Relaxed structures from a DFT study of O on Se's site beside a vacancy of Se across the layer in free-standing monolayer 2H-MoSe2

They can include metastable forms and reference structures, such as a clean host or a free molecule. Learned potentials proposed many of the starting structures, and made any amorphous part.

A slab (Mo36OSe70, charge +2), relaxed in r2SCAN+rVV10:
107
Lattice="19.822 0 0 -9.911 17.1663 0 0 0 19" pbc="T T F"
Se 3.264 1.931 7.835
Se 6.606 1.911 7.838
Se 9.911 1.908 7.847
Se 13.217 1.911 7.839
Se 16.559 1.931 7.835
Se -1.654 4.721 7.834
Se 1.653 4.72 7.834
Se 4.967 4.774 7.842
Se 8.263 4.769 7.839
Se 11.559 4.769 7.839
Se 14.854 4.774 7.842
Se -3.307 7.625 7.838
Se 3.307 7.625 7.837
Se 6.611 7.632 7.838
Se 9.911 7.629 7.842
Se 13.211 7.632 7.839
Se -4.957 10.489 7.847
Se 4.957 10.489 7.847
Se 8.258 10.486 7.839
Se 11.564 10.486 7.839
Se 9.911 13.337 7.843
Se -6.613 13.35 7.839
Se 6.612 13.35 7.839
Se -8.301 16.235 7.837
Se 8.301 16.234 7.837
Se 0 7.59 7.855
Se -1.652 10.48 7.85
Se 1.652 10.48 7.85
Se -3.313 13.356 7.851
Se 0 13.351 7.855
Se 3.313 13.356 7.851
Se -4.99 16.232 7.857
Se -1.66 16.217 7.851
Se 1.66 16.217 7.851
Se 4.99 16.232 7.857
Mo 0 0.004 9.494
Mo 3.242 0.035 9.506
Mo 6.591 0.015 9.505
Mo 9.911 0.004 9.507
Mo 13.231 0.015 9.505
Mo 16.581 0.036 9.507
Mo -1.648 2.859 9.491
Mo 1.648 2.858 9.491
Mo 4.946 2.859 9.492
Mo 8.253 2.866 9.502
Mo 11.569 2.866 9.503
Mo 14.876 2.859 9.493
Mo 0 5.65 9.504
Mo -3.298 5.714 9.492
Mo 3.298 5.714 9.491
Mo 6.615 5.726 9.498
Mo 9.911 5.721 9.501
Mo 13.206 5.726 9.499
Mo -1.658 8.561 9.503
Mo 1.658 8.561 9.503
Mo 4.957 8.574 9.501
Mo 8.259 8.583 9.501
Mo 11.563 8.583 9.501
Mo 14.865 8.574 9.502
Mo -3.307 11.441 9.506
Mo 0 11.434 9.508
Mo 3.307 11.441 9.506
Mo 6.615 11.446 9.502
Mo 9.911 11.434 9.499
Mo 13.207 11.446 9.502
Mo -8.263 14.313 9.494
Mo -4.977 14.31 9.505
Mo -1.66 14.309 9.508
Mo 1.66 14.309 9.508
Mo 4.978 14.311 9.505
Mo 8.262 14.313 9.494
O 0 1.907 10.011
Se 4.961 4.771 11.147
Se 14.861 4.771 11.147
Se 9.911 13.344 11.149
Se 3.256 1.942 11.165
Se 6.598 1.918 11.164
Se 9.911 1.912 11.161
Se 13.225 1.918 11.164
Se 16.566 1.942 11.165
Se -1.658 4.71 11.164
Se 1.658 4.71 11.164
Se 8.261 4.771 11.162
Se 11.561 4.771 11.163
Se -3.308 7.615 11.163
Se 0 7.59 11.151
Se 3.308 7.615 11.163
Se 6.611 7.629 11.162
Se 9.911 7.629 11.16
Se 13.211 7.629 11.162
Se -4.96 10.487 11.16
Se -1.654 10.477 11.162
Se 1.654 10.477 11.162
Se 4.96 10.487 11.16
Se 8.26 10.486 11.163
Se 11.561 10.486 11.163
Se -6.621 13.353 11.165
Se -3.316 13.355 11.162
Se 0 13.351 11.162
Se 3.316 13.355 11.162
Se 6.621 13.353 11.165
Se -8.312 16.235 11.166
Se -4.989 16.231 11.153
Se -1.662 16.22 11.163
Se 1.662 16.22 11.163
Se 4.989 16.232 11.154
Se 8.312 16.235 11.166

A slab (Mo36OSe70, charge +2, net moment 2 μB), relaxed in r2SCAN+rVV10:
107
Lattice="19.822 0 0 -9.911 17.1663 0 0 0 19" pbc="T T F"
Se 3.244 1.917 7.816
Se 6.597 1.907 7.819
Se 9.909 1.907 7.827
Se 13.231 1.917 7.833
Se 16.583 1.939 7.838
Se -1.652 4.739 7.814
Se 1.633 4.707 7.815
Se 4.955 4.767 7.814
Se 8.262 4.768 7.82
Se 11.566 4.764 7.827
Se 14.868 4.768 7.843
Se -3.304 7.625 7.827
Se -0.003 7.601 7.836
Se 3.301 7.62 7.817
Se 6.609 7.628 7.818
Se 9.909 7.627 7.823
Se 13.215 7.631 7.828
Se -4.958 10.49 7.83
Se -1.651 10.486 7.833
Se 1.655 10.482 7.827
Se 4.956 10.489 7.825
Se 8.26 10.491 7.824
Se 11.566 10.486 7.827
Se 9.912 13.348 7.838
Se -6.611 13.353 7.827
Se -3.309 13.355 7.834
Se -0.001 13.352 7.831
Se 3.315 13.359 7.83
Se 6.625 13.358 7.829
Se -8.289 16.229 7.821
Se -4.985 16.225 7.838
Se -1.658 16.22 7.831
Se 1.664 16.218 7.833
Se 4.984 16.228 7.842
Se 8.325 16.255 7.841
Mo 3.254 0.023 9.492
Mo 6.589 0.007 9.486
Mo 9.913 0.003 9.487
Mo 13.228 0.016 9.492
Mo 16.562 0.022 9.499
Mo 1.598 2.826 9.459
Mo -1.675 2.922 9.527
Mo 4.932 2.858 9.468
Mo 8.249 2.864 9.482
Mo 11.564 2.859 9.489
Mo 14.889 2.854 9.499
Mo -3.294 5.724 9.491
Mo -0.002 5.669 9.488
Mo 3.289 5.703 9.466
Mo 6.604 5.719 9.475
Mo 9.912 5.72 9.484
Mo 13.21 5.727 9.49
Mo -4.952 8.58 9.49
Mo -1.656 8.572 9.49
Mo 1.653 8.565 9.483
Mo 4.955 8.572 9.479
Mo 8.257 8.582 9.482
Mo 11.559 8.578 9.487
Mo -6.61 11.448 9.489
Mo -3.308 11.441 9.49
Mo 0.006 11.44 9.488
Mo 3.307 11.444 9.485
Mo 6.609 11.444 9.486
Mo 9.914 11.435 9.487
Mo -8.256 14.308 9.489
Mo -4.969 14.309 9.491
Mo -1.655 14.312 9.49
Mo 1.655 14.306 9.488
Mo 4.978 14.308 9.49
Mo 8.268 14.324 9.494
Mo -9.868 17.146 9.525
O -0.053 1.889 10.021
Se 3.235 1.94 11.134
Se 6.586 1.916 11.14
Se 9.902 1.91 11.145
Se 1.644 4.694 11.13
Se 4.948 4.764 11.125
Se 8.254 4.77 11.14
Se 11.559 4.766 11.148
Se 14.864 4.773 11.145
Se 0.002 7.602 11.138
Se 3.303 7.607 11.137
Se 6.606 7.622 11.139
Se 9.905 7.626 11.145
Se 13.212 7.632 11.149
Se -4.959 10.49 11.149
Se -1.649 10.487 11.146
Se 1.658 10.478 11.142
Se 4.955 10.482 11.141
Se 8.257 10.486 11.145
Se 11.564 10.484 11.148
Se 9.912 13.343 11.143
Se -3.308 13.355 11.147
Se 0 13.351 11.146
Se 3.314 13.355 11.144
Se -4.981 16.228 11.143
Se -1.66 16.223 11.144
Se 1.66 16.216 11.145
Se 4.978 16.223 11.144
Se 13.222 1.916 11.154
Se 16.55 1.908 11.185
Se -1.653 4.761 11.186
Se -3.304 7.629 11.155
Se -6.61 13.351 11.154
Se 6.622 13.351 11.15
Se -8.28 16.214 11.179
Se 8.287 16.238 11.174

A slab (Mo36OSe70), relaxed in r2SCAN+rVV10:
107
Lattice="19.822 0 0 -9.911 17.1663 0 0 0 19" pbc="T T F"
Se 3.182 1.914 7.848
Se 6.567 1.912 7.845
Se 9.911 1.91 7.845
Se 13.254 1.912 7.846
Se 16.64 1.914 7.849
Se -1.598 4.659 7.849
Se 1.598 4.659 7.849
Se 4.933 4.755 7.838
Se 8.251 4.764 7.84
Se 11.57 4.764 7.84
Se 14.889 4.755 7.839
Se -3.288 7.592 7.845
Se 0 7.586 7.85
Se 3.288 7.592 7.845
Se 6.6 7.624 7.84
Se 9.911 7.629 7.839
Se 13.222 7.624 7.841
Se -4.958 10.488 7.845
Se -1.652 10.476 7.847
Se 1.652 10.477 7.847
Se 4.958 10.488 7.845
Se 8.259 10.499 7.841
Se 11.562 10.498 7.841
Se -6.632 13.383 7.845
Se -3.316 13.357 7.847
Se 0 13.351 7.847
Se 3.316 13.357 7.848
Se 6.631 13.383 7.846
Se 9.911 13.376 7.839
Se -4.993 16.233 7.849
Se -1.663 16.219 7.847
Se 1.663 16.219 7.847
Se -8.327 16.313 7.849
Se 8.326 16.313 7.85
Se 4.993 16.234 7.851
Mo 3.25 0.03 9.507
Mo 6.583 0.008 9.499
Mo 9.911 0.003 9.499
Mo 13.238 0.008 9.5
Mo 16.572 0.03 9.508
Mo 0 0.215 9.496
Mo -1.466 2.753 9.496
Mo 1.465 2.753 9.495
Mo 4.897 2.86 9.498
Mo 8.242 2.859 9.496
Mo 11.58 2.859 9.497
Mo 14.925 2.86 9.499
Mo -3.274 5.671 9.499
Mo 0 5.659 9.508
Mo 3.274 5.67 9.498
Mo 6.593 5.714 9.495
Mo 9.911 5.719 9.495
Mo 13.228 5.713 9.496
Mo -4.946 8.568 9.497
Mo -1.648 8.557 9.5
Mo 1.647 8.557 9.499
Mo 4.946 8.568 9.496
Mo 8.257 8.584 9.495
Mo 11.565 8.584 9.495
Mo -3.307 11.442 9.499
Mo 0 11.436 9.5
Mo 3.307 11.442 9.499
Mo -6.615 11.459 9.497
Mo 6.615 11.459 9.497
Mo 9.911 11.459 9.496
Mo -4.975 14.321 9.499
Mo -1.658 14.308 9.5
Mo 1.658 14.308 9.501
Mo 4.975 14.321 9.5
Mo -8.289 14.355 9.499
Mo 8.288 14.355 9.499
O -0.001 1.907 10.624
Se 9.911 1.912 11.15
Se -4.96 10.487 11.15
Se 4.96 10.487 11.15
Se 3.189 1.927 11.161
Se 6.57 1.915 11.151
Se 13.252 1.915 11.151
Se 16.633 1.927 11.162
Se -1.612 4.659 11.161
Se 1.612 4.658 11.161
Se 4.934 4.755 11.153
Se 8.252 4.765 11.151
Se 11.57 4.765 11.152
Se 14.888 4.755 11.154
Se -3.292 7.592 11.151
Se 0 7.592 11.154
Se 3.292 7.592 11.151
Se 6.601 7.624 11.151
Se 9.911 7.629 11.151
Se 13.22 7.623 11.151
Se -1.654 10.477 11.152
Se 1.654 10.476 11.153
Se 8.26 10.497 11.152
Se 11.561 10.497 11.152
Se -6.634 13.379 11.151
Se -3.316 13.356 11.152
Se 0 13.351 11.154
Se 3.316 13.356 11.153
Se 6.633 13.379 11.152
Se 9.911 13.375 11.155
Se -4.987 16.23 11.154
Se -1.663 16.22 11.152
Se 1.662 16.22 11.153
Se 4.987 16.231 11.155
Se -8.334 16.301 11.161
Se 8.334 16.301 11.162

A slab (Mo36OSe70, charge +1, net moment 1 μB), relaxed in r2SCAN+rVV10:
107
Lattice="19.822 0 0 -9.911 17.1663 0 0 0 19" pbc="T T F"
Se 3.216 1.922 7.844
Se 6.583 1.911 7.839
Se 9.911 1.909 7.843
Se 13.239 1.911 7.841
Se 16.605 1.922 7.846
Se -1.622 4.684 7.846
Se 1.622 4.685 7.844
Se 4.947 4.763 7.835
Se 8.256 4.766 7.836
Se 11.566 4.766 7.837
Se 14.875 4.762 7.837
Se -3.296 7.605 7.84
Se 3.295 7.605 7.838
Se 6.604 7.627 7.835
Se 9.911 7.628 7.836
Se 13.217 7.626 7.836
Se -4.958 10.488 7.842
Se -1.653 10.477 7.845
Se 1.652 10.477 7.844
Se 4.958 10.488 7.842
Se 8.259 10.493 7.836
Se 11.562 10.492 7.836
Se -6.624 13.369 7.839
Se -3.315 13.356 7.845
Se 0 13.351 7.846
Se 3.315 13.357 7.846
Se 6.623 13.369 7.84
Se 9.91 13.36 7.837
Se -1.663 16.218 7.845
Se 1.662 16.218 7.846
Se -8.317 16.278 7.845
Se 8.315 16.278 7.846
Se -0.001 7.585 7.85
Se -4.994 16.233 7.85
Se 4.993 16.234 7.852
Mo 3.245 0.032 9.508
Mo 6.586 0.011 9.498
Mo 9.911 0.003 9.499
Mo 13.235 0.011 9.5
Mo 16.576 0.033 9.51
Mo 0 0.118 9.5
Mo -1.547 2.8 9.501
Mo 1.547 2.8 9.499
Mo 4.917 2.86 9.493
Mo 8.246 2.862 9.495
Mo 11.575 2.862 9.496
Mo 14.905 2.859 9.495
Mo -3.284 5.688 9.494
Mo 0 5.655 9.508
Mo 3.284 5.689 9.492
Mo 6.602 5.718 9.493
Mo 9.911 5.719 9.494
Mo 13.219 5.718 9.494
Mo -1.652 8.558 9.499
Mo 1.652 8.558 9.498
Mo 4.951 8.57 9.495
Mo 8.257 8.583 9.493
Mo 11.564 8.583 9.494
Mo 14.871 8.57 9.496
Mo -3.308 11.441 9.498
Mo 0 11.435 9.499
Mo 3.307 11.441 9.498
Mo 9.911 11.448 9.494
Mo 6.615 11.453 9.495
Mo 13.206 11.453 9.495
Mo -8.278 14.337 9.494
Mo -4.977 14.316 9.498
Mo -1.66 14.308 9.5
Mo 1.659 14.308 9.5
Mo 4.976 14.316 9.5
Mo 8.277 14.336 9.494
O 0 1.906 10.413
Se 4.946 4.762 11.148
Se 9.911 13.36 11.149
Se 3.223 1.932 11.162
Se 6.582 1.916 11.153
Se 9.91 1.912 11.151
Se 13.239 1.916 11.155
Se 16.599 1.932 11.165
Se -1.634 4.686 11.164
Se 1.634 4.685 11.162
Se 8.256 4.768 11.152
Se 11.565 4.768 11.153
Se 14.875 4.762 11.15
Se -3.3 7.603 11.154
Se 0 7.594 11.152
Se 3.299 7.603 11.153
Se 6.606 7.626 11.152
Se 9.91 7.628 11.151
Se 13.216 7.626 11.153
Se -4.96 10.487 11.151
Se -1.654 10.477 11.153
Se 1.654 10.477 11.153
Se 4.96 10.486 11.15
Se 8.26 10.491 11.152
Se 11.561 10.492 11.152
Se -6.628 13.367 11.153
Se -3.316 13.355 11.153
Se -0.001 13.35 11.153
Se 3.315 13.355 11.153
Se 6.627 13.366 11.154
Se -4.986 16.229 11.152
Se -1.662 16.22 11.153
Se 1.661 16.22 11.154
Se 4.985 16.229 11.154
Se -8.321 16.268 11.163
Se 8.321 16.267 11.164

A slab (Mo36OSe70, charge +1, net moment 1 μB), relaxed in r2SCAN+rVV10:
107
Lattice="19.822 0 0 -9.911 17.1663 0 0 0 19" pbc="T T F"
Se 3.278 1.932 7.83
Se 6.604 1.913 7.848
Se 13.211 1.907 7.846
Se 16.527 1.909 7.815
Se -1.639 4.745 7.816
Se 1.649 4.73 7.839
Se -3.305 7.623 7.846
Se 9.908 1.908 7.854
Se 4.962 4.771 7.862
Se 8.262 4.771 7.854
Se 11.56 4.769 7.851
Se 14.863 4.766 7.854
Se 0.003 7.601 7.861
Se 3.308 7.618 7.855
Se 6.611 7.632 7.859
Se 9.911 7.632 7.86
Se 13.212 7.631 7.853
Se -4.962 10.493 7.858
Se -1.653 10.482 7.856
Se 1.655 10.48 7.86
Se 4.962 10.49 7.865
Se 8.261 10.493 7.863
Se 11.56 10.493 7.86
Se -0.001 13.349 7.858
Se -6.627 13.364 7.859
Se -3.315 13.355 7.856
Se 3.314 13.352 7.861
Se 6.624 13.362 7.864
Se 9.909 13.355 7.877
Se -4.983 16.226 7.858
Se -1.66 16.216 7.853
Se 1.656 16.213 7.855
Se 4.979 16.22 7.864
Se -8.322 16.253 7.862
Se 8.313 16.252 7.87
O -0.018 1.949 8.964
Mo 3.257 0.032 9.505
Mo 6.594 0.012 9.508
Mo 9.909 0 9.51
Mo 13.222 0.009 9.51
Mo 16.56 0.027 9.512
Mo 0.007 0.06 9.535
Mo 1.666 2.83 9.484
Mo 14.869 2.848 9.506
Mo 4.95 2.854 9.514
Mo 8.254 2.863 9.511
Mo 11.565 2.862 9.509
Mo 18.111 2.86 9.474
Mo -3.291 5.712 9.5
Mo 0.003 5.669 9.505
Mo 3.298 5.709 9.513
Mo 6.615 5.724 9.516
Mo 9.913 5.721 9.514
Mo 13.211 5.723 9.509
Mo -1.656 8.565 9.509
Mo 1.657 8.565 9.514
Mo 4.956 8.575 9.518
Mo 8.26 8.585 9.52
Mo 11.565 8.585 9.516
Mo 14.867 8.577 9.51
Mo -3.307 11.444 9.512
Mo -0.001 11.436 9.513
Mo 3.306 11.442 9.518
Mo 9.912 11.442 9.525
Mo 6.616 11.451 9.523
Mo 13.207 11.453 9.517
Mo -8.267 14.326 9.53
Mo -4.974 14.313 9.512
Mo -1.66 14.308 9.51
Mo 1.656 14.306 9.513
Mo 4.97 14.309 9.519
Mo 8.266 14.323 9.533
Se 3.266 1.924 11.176
Se 6.603 1.91 11.172
Se 9.91 1.907 11.166
Se 13.217 1.911 11.17
Se 16.547 1.925 11.181
Se -1.653 4.703 11.164
Se 1.649 4.693 11.16
Se 4.96 4.767 11.166
Se 8.263 4.767 11.174
Se 11.565 4.767 11.17
Se 14.87 4.765 11.154
Se -3.304 7.614 11.166
Se 0 7.594 11.159
Se 3.303 7.614 11.175
Se 6.61 7.628 11.178
Se 9.914 7.628 11.174
Se 13.217 7.626 11.171
Se -4.957 10.489 11.168
Se -1.654 10.479 11.167
Se 1.651 10.479 11.171
Se 4.957 10.488 11.175
Se 8.26 10.489 11.182
Se 11.566 10.488 11.179
Se 9.912 13.349 11.183
Se -6.614 13.36 11.179
Se -3.313 13.356 11.167
Se -0.003 13.351 11.166
Se 3.308 13.354 11.172
Se 6.613 13.358 11.185
Se -4.984 16.231 11.158
Se -1.661 16.217 11.165
Se 1.656 16.216 11.167
Se 4.978 16.227 11.163
Se -8.296 16.258 11.181
Se 8.302 16.258 11.18

A slab (Mo36OSe70, charge +1, net moment 3 μB), relaxed in r2SCAN+rVV10:
107
Lattice="19.822 0 0 -9.911 17.1663 0 0 0 19" pbc="T T F"
Se 3.209 1.913 7.824
Se 6.582 1.908 7.818
Se 9.909 1.91 7.824
Se 13.246 1.919 7.833
Se -1.626 4.72 7.814
Se 1.61 4.684 7.823
Se 4.94 4.759 7.813
Se 8.255 4.766 7.818
Se 11.569 4.765 7.825
Se 14.88 4.763 7.833
Se -3.297 7.611 7.831
Se -0.001 7.6 7.832
Se 3.293 7.607 7.818
Se 6.604 7.626 7.818
Se 9.91 7.628 7.821
Se 13.217 7.628 7.826
Se -4.957 10.489 7.828
Se -1.651 10.483 7.828
Se 1.655 10.481 7.827
Se 4.958 10.487 7.824
Se 8.26 10.496 7.826
Se 11.564 10.492 7.826
Se -6.62 13.365 7.831
Se -3.309 13.355 7.829
Se 0.001 13.351 7.826
Se 3.316 13.358 7.828
Se 6.634 13.372 7.833
Se 9.913 13.364 7.833
Se -4.982 16.226 7.832
Se -1.658 16.219 7.827
Se 1.664 16.219 7.828
Se 4.98 16.226 7.829
Se -8.289 16.258 7.816
Se 16.624 1.935 7.859
Se 8.338 16.289 7.862
Mo 3.259 0.018 9.49
Mo 6.589 0.008 9.481
Mo 9.913 0.004 9.481
Mo 13.234 0.011 9.486
Mo 16.543 0.014 9.495
Mo 0.08 0.06 9.53
Mo 1.516 2.783 9.46
Mo -1.562 2.901 9.527
Mo 4.913 2.855 9.468
Mo 8.243 2.862 9.477
Mo 11.568 2.859 9.483
Mo 14.911 2.862 9.495
Mo -3.285 5.698 9.489
Mo -0.006 5.673 9.49
Mo 3.278 5.688 9.468
Mo 6.596 5.715 9.472
Mo 9.91 5.72 9.479
Mo 13.221 5.722 9.485
Mo -4.951 8.577 9.485
Mo -1.649 8.571 9.485
Mo 1.651 8.563 9.481
Mo 4.949 8.568 9.477
Mo 8.257 8.582 9.479
Mo 11.56 8.581 9.483
Mo -6.61 11.45 9.485
Mo -3.306 11.442 9.484
Mo 0.003 11.439 9.483
Mo 3.31 11.442 9.481
Mo 6.609 11.449 9.483
Mo 9.915 11.449 9.485
Mo -8.271 14.331 9.49
Mo -4.964 14.313 9.486
Mo -1.654 14.309 9.483
Mo 1.656 14.307 9.482
Mo 4.977 14.316 9.486
Mo 8.284 14.341 9.496
O -0.034 1.89 10.378
Se 3.209 1.93 11.13
Se 6.576 1.916 11.134
Se 9.904 1.911 11.136
Se 13.235 1.917 11.142
Se 1.625 4.675 11.13
Se 4.936 4.757 11.125
Se 8.249 4.767 11.134
Se 11.563 4.766 11.139
Se 14.875 4.768 11.146
Se -3.299 7.617 11.142
Se 0.003 7.605 11.138
Se 3.296 7.597 11.134
Se 6.602 7.62 11.134
Se 9.906 7.626 11.139
Se 13.215 7.629 11.143
Se -4.957 10.489 11.141
Se -1.65 10.485 11.14
Se 1.657 10.48 11.136
Se 4.956 10.481 11.136
Se 8.258 10.49 11.139
Se 11.564 10.489 11.143
Se -6.614 13.361 11.143
Se -3.307 13.355 11.14
Se 0.001 13.351 11.139
Se 3.314 13.354 11.137
Se 6.627 13.363 11.142
Se 9.915 13.357 11.147
Se -4.975 16.227 11.139
Se -1.658 16.221 11.136
Se 1.66 16.219 11.137
Se 4.971 16.221 11.146
Se 16.583 1.907 11.167
Se -1.638 4.743 11.187
Se -8.274 16.236 11.187
Se 8.291 16.268 11.168

A slab (Mo36OSe70, charge +2), relaxed in HSE06:
107
Lattice="19.6876 0 0 -9.8438 17.05 0 0 0 19" pbc="T T F"
Se 3.249 1.919 7.842
Se 6.563 1.899 7.847
Se 13.124 1.899 7.845
Se 16.44 1.92 7.839
Se -1.647 4.695 7.841
Se 1.647 4.693 7.842
Se 8.208 4.738 7.848
Se 11.479 4.738 7.847
Se -3.285 7.576 7.846
Se 3.285 7.575 7.847
Se 6.566 7.581 7.848
Se 13.121 7.581 7.848
Se 8.202 10.415 7.848
Se 11.486 10.415 7.848
Se -6.566 13.259 7.847
Se 6.566 13.259 7.846
Se -8.241 16.119 7.843
Se 8.244 16.119 7.842
Se 9.844 1.896 7.856
Se 4.936 4.744 7.852
Se 14.752 4.744 7.851
Se 0 7.539 7.866
Se 9.844 7.578 7.852
Se -4.923 10.418 7.857
Se -1.641 10.41 7.86
Se 1.641 10.41 7.859
Se 4.923 10.418 7.856
Se 9.844 13.245 7.851
Se -3.289 13.265 7.86
Se 0 13.261 7.864
Se 3.289 13.266 7.859
Se -4.954 16.122 7.867
Se -1.649 16.107 7.86
Se 1.648 16.107 7.859
Se 4.955 16.122 7.865
Mo 3.218 0.037 9.507
Mo 6.548 0.016 9.507
Mo 9.844 0.003 9.508
Mo 13.14 0.016 9.506
Mo 16.471 0.038 9.505
Mo 1.644 2.841 9.493
Mo 4.916 2.84 9.496
Mo 8.197 2.847 9.504
Mo 11.491 2.847 9.504
Mo 14.773 2.84 9.494
Mo 18.043 2.843 9.491
Mo 0 5.608 9.506
Mo -3.277 5.678 9.495
Mo 3.277 5.677 9.495
Mo 6.572 5.688 9.501
Mo 9.844 5.682 9.503
Mo 13.116 5.688 9.501
Mo -1.647 8.504 9.506
Mo 1.647 8.504 9.507
Mo 4.923 8.517 9.504
Mo 8.202 8.526 9.503
Mo 11.485 8.526 9.503
Mo 14.764 8.517 9.504
Mo -3.284 11.365 9.508
Mo 0 11.357 9.51
Mo 3.284 11.365 9.508
Mo 6.57 11.37 9.504
Mo 9.844 11.356 9.501
Mo 13.117 11.369 9.504
Mo -8.205 14.214 9.495
Mo -4.943 14.213 9.507
Mo -1.649 14.213 9.51
Mo 1.649 14.213 9.51
Mo 4.943 14.213 9.506
Mo 8.205 14.215 9.495
Mo -9.843 17.047 9.494
O -0.001 1.894 9.982
Se 4.93 4.741 11.143
Se 14.758 4.74 11.142
Se 0 7.537 11.147
Se 9.843 13.252 11.143
Se -4.955 16.122 11.148
Se 4.956 16.123 11.146
Se 3.24 1.931 11.161
Se 6.555 1.905 11.16
Se 9.844 1.9 11.155
Se 13.133 1.905 11.158
Se 16.449 1.932 11.158
Se -1.652 4.679 11.159
Se 1.651 4.679 11.16
Se 8.206 4.739 11.158
Se 11.482 4.739 11.157
Se -3.287 7.566 11.16
Se 3.286 7.566 11.16
Se 6.567 7.579 11.158
Se 9.844 7.578 11.154
Se 13.121 7.578 11.158
Se -4.927 10.416 11.155
Se -1.643 10.406 11.158
Se 1.643 10.407 11.158
Se 4.927 10.417 11.155
Se 8.204 10.416 11.158
Se 11.483 10.415 11.158
Se -6.575 13.262 11.16
Se -3.293 13.265 11.158
Se 0 13.261 11.157
Se 3.294 13.266 11.158
Se 6.575 13.263 11.159
Se -8.257 16.12 11.16
Se -1.65 16.111 11.158
Se 1.651 16.111 11.158
Se 8.256 16.121 11.159

A slab (Mo36OSe70, charge +1, net moment 1 μB), relaxed in HSE06:
107
Lattice="19.6876 0 0 -9.8438 17.05 0 0 0 19" pbc="T T F"
Se 6.539 1.898 7.848
Se 13.148 1.898 7.846
Se 4.914 4.731 7.844
Se 8.2 4.733 7.843
Se 11.487 4.734 7.842
Se 14.773 4.731 7.842
Se -3.274 7.555 7.847
Se 3.273 7.555 7.848
Se 6.559 7.575 7.843
Se 9.843 7.577 7.843
Se 13.128 7.576 7.842
Se 8.203 10.422 7.843
Se 11.484 10.422 7.843
Se -6.578 13.278 7.847
Se 6.578 13.278 7.847
Se 9.844 13.269 7.843
Se 3.198 1.908 7.854
Se 9.843 1.896 7.85
Se 16.49 1.908 7.851
Se -1.612 4.656 7.852
Se 1.611 4.655 7.854
Se 0 7.535 7.86
Se -4.924 10.418 7.85
Se -1.641 10.407 7.854
Se 1.64 10.407 7.854
Se 4.923 10.417 7.85
Se -3.292 13.266 7.854
Se 0 13.26 7.856
Se 3.291 13.266 7.853
Se -4.959 16.123 7.86
Se -1.651 16.108 7.854
Se 1.651 16.108 7.853
Se 4.959 16.123 7.859
Se -8.258 16.167 7.854
Se 8.258 16.167 7.853
Mo 3.224 0.032 9.511
Mo 6.542 0.011 9.501
Mo 9.844 0.003 9.499
Mo 13.145 0.011 9.5
Mo 16.463 0.032 9.509
Mo 0 0.116 9.502
Mo -1.54 2.783 9.499
Mo 1.54 2.782 9.501
Mo 4.885 2.841 9.495
Mo 8.191 2.843 9.496
Mo 11.497 2.843 9.495
Mo 14.802 2.841 9.493
Mo -0.001 5.616 9.51
Mo -3.264 5.651 9.494
Mo 3.263 5.65 9.495
Mo 6.558 5.68 9.494
Mo 9.843 5.681 9.493
Mo 13.129 5.68 9.493
Mo -1.641 8.501 9.5
Mo 1.64 8.501 9.5
Mo 4.917 8.512 9.496
Mo 8.201 8.525 9.493
Mo 11.485 8.525 9.493
Mo 14.77 8.512 9.496
Mo -3.285 11.364 9.5
Mo 0 11.357 9.502
Mo 3.284 11.364 9.499
Mo 6.57 11.375 9.496
Mo 9.843 11.371 9.493
Mo 13.117 11.375 9.496
Mo -8.222 14.238 9.495
Mo -4.942 14.219 9.501
Mo -1.648 14.212 9.502
Mo 1.648 14.212 9.501
Mo 4.942 14.219 9.5
Mo 8.222 14.238 9.494
O -0.001 1.894 10.405
Se 6.54 1.903 11.148
Se 9.844 1.9 11.144
Se 13.149 1.904 11.146
Se 4.914 4.731 11.143
Se 8.201 4.736 11.145
Se 11.487 4.736 11.145
Se 14.773 4.731 11.141
Se -0.001 7.543 11.147
Se -3.279 7.552 11.147
Se 3.277 7.552 11.148
Se 6.562 7.574 11.145
Se 9.843 7.577 11.143
Se 13.125 7.574 11.145
Se -4.928 10.415 11.144
Se -1.643 10.406 11.148
Se 1.643 10.407 11.148
Se 4.927 10.416 11.144
Se 8.205 10.42 11.145
Se 11.482 10.42 11.145
Se -6.583 13.275 11.148
Se -3.293 13.264 11.148
Se 0 13.26 11.148
Se 3.293 13.264 11.148
Se 6.582 13.275 11.147
Se 9.843 13.268 11.142
Se -4.951 16.119 11.148
Se -1.65 16.11 11.148
Se 1.65 16.11 11.147
Se 4.951 16.119 11.146
Se 3.204 1.921 11.158
Se 16.483 1.921 11.155
Se -1.627 4.654 11.156
Se 1.625 4.654 11.157
Se -8.266 16.154 11.157
Se 8.265 16.154 11.156
